Relaxed structures: Im-3m Li(110) on P63/mmc Co(0001)

5 cells of Li(110) on 8 of Co(0001), with [1-10] along [11-20]; the film is strained by +0.4% and −1.6% in the plane and +0.8% along its normal. The learned potential PET-MAD placed the film on the substrate, for up to three pairs of terminations. DFT then relaxed up to 6 Å on each side of the interface, with the rest of the substrate held and the rest of the film rigid, and the same atoms of each slab alone.

The interface (Co48Li25), relaxed in r2SCAN+rVV10:
73
Lattice="-4.9325 0 0 2.4663 -8.5434 0 0 0 35.84" pbc="T T F"
Co -2.466 -7.119 6.939
Co 0 -7.119 6.939
Co -1.233 -4.984 6.939
Co 1.233 -4.984 6.939
Co -2.466 -2.848 6.939
Co 0 -2.848 6.939
Co -3.699 -0.712 6.939
Co -1.233 -0.712 6.939
Co -1.233 -7.831 8.94
Co 1.233 -7.831 8.94
Co -2.466 -5.696 8.94
Co 0 -5.696 8.94
Co -3.699 -3.56 8.94
Co -1.233 -3.56 8.94
Co -2.466 -1.424 8.94
Co 0 -1.424 8.94
Co -2.466 -7.119 10.942
Co 0 -7.119 10.942
Co -1.233 -4.984 10.942
Co 1.233 -4.984 10.942
Co -2.466 -2.848 10.942
Co 0 -2.848 10.942
Co -3.699 -0.712 10.942
Co -1.233 -0.712 10.942
Co -1.231 -7.83 12.905
Co 1.234 -7.831 12.905
Co -2.465 -5.693 12.905
Co 0.002 -5.7 12.902
Co -3.695 -3.559 12.903
Co -1.234 -3.56 12.903
Co -2.466 -1.428 12.903
Co 0.002 -1.421 12.904
Co -0.002 -2.857 14.946
Co -2.467 -7.114 14.959
Co -0.001 -7.124 14.984
Co -1.22 -4.979 14.962
Co 1.215 -4.977 14.961
Co -2.466 -2.835 14.986
Co -3.694 -0.704 14.965
Co -1.242 -0.704 14.963
Co -2.473 -5.65 16.842
Co -0.004 -1.464 16.833
Co -1.267 -7.828 16.924
Co 1.268 -7.829 16.917
Co -3.695 -3.553 16.91
Co -1.236 -3.559 16.914
Co -0.001 -5.749 16.951
Co -2.47 -1.385 16.956
Li 0.031 -7.909 19.145
Li 0.028 -4.43 19.131
Li -2.426 -6.292 19.176
Li -2.434 -2.751 19.154
Li 0.037 -0.923 19.181
Li 0.087 -6.186 21.679
Li -2.379 -4.467 21.699
Li 0.087 -2.735 21.701
Li -2.379 -1.022 21.698
Li -2.378 -7.877 21.764
Li 0.122 -7.876 24.165
Li -2.344 -6.168 24.165
Li 0.122 -4.459 24.165
Li -2.344 -2.751 24.165
Li 0.122 -1.042 24.165
Li -2.346 -7.873 26.596
Li 0.12 -6.165 26.596
Li -2.346 -4.456 26.596
Li 0.12 -2.747 26.596
Li -2.346 -1.039 26.596
Li 0.112 -7.872 28.973
Li -2.354 -6.163 28.973
Li 0.112 -4.454 28.973
Li -2.354 -2.745 28.973
Li 0.112 -1.037 28.973

The strained slab of Im-3m Li(110) alone (Li25), relaxed in r2SCAN+rVV10:
25
Lattice="-4.9325 0 0 2.4663 -8.5434 0 0 0 23.04" pbc="T T F"
Li 0.008 -7.881 6.644
Li -2.458 -6.172 6.673
Li 0.008 -4.462 6.654
Li -2.458 -2.756 6.652
Li 0.008 -1.047 6.674
Li -2.386 -7.882 9.066
Li 0.08 -6.176 9.053
Li -2.386 -4.459 9.062
Li 0.08 -2.762 9.061
Li -2.387 -1.046 9.053
Li 0.129 -7.886 11.525
Li -2.337 -6.177 11.525
Li 0.129 -4.469 11.525
Li -2.337 -2.76 11.525
Li 0.129 -1.051 11.525
Li -2.34 -7.883 13.956
Li 0.127 -6.174 13.956
Li -2.34 -4.466 13.956
Li 0.127 -2.757 13.956
Li -2.34 -1.048 13.956
Li 0.119 -7.881 16.332
Li -2.347 -6.172 16.332
Li 0.119 -4.464 16.332
Li -2.347 -2.755 16.332
Li 0.119 -1.046 16.332
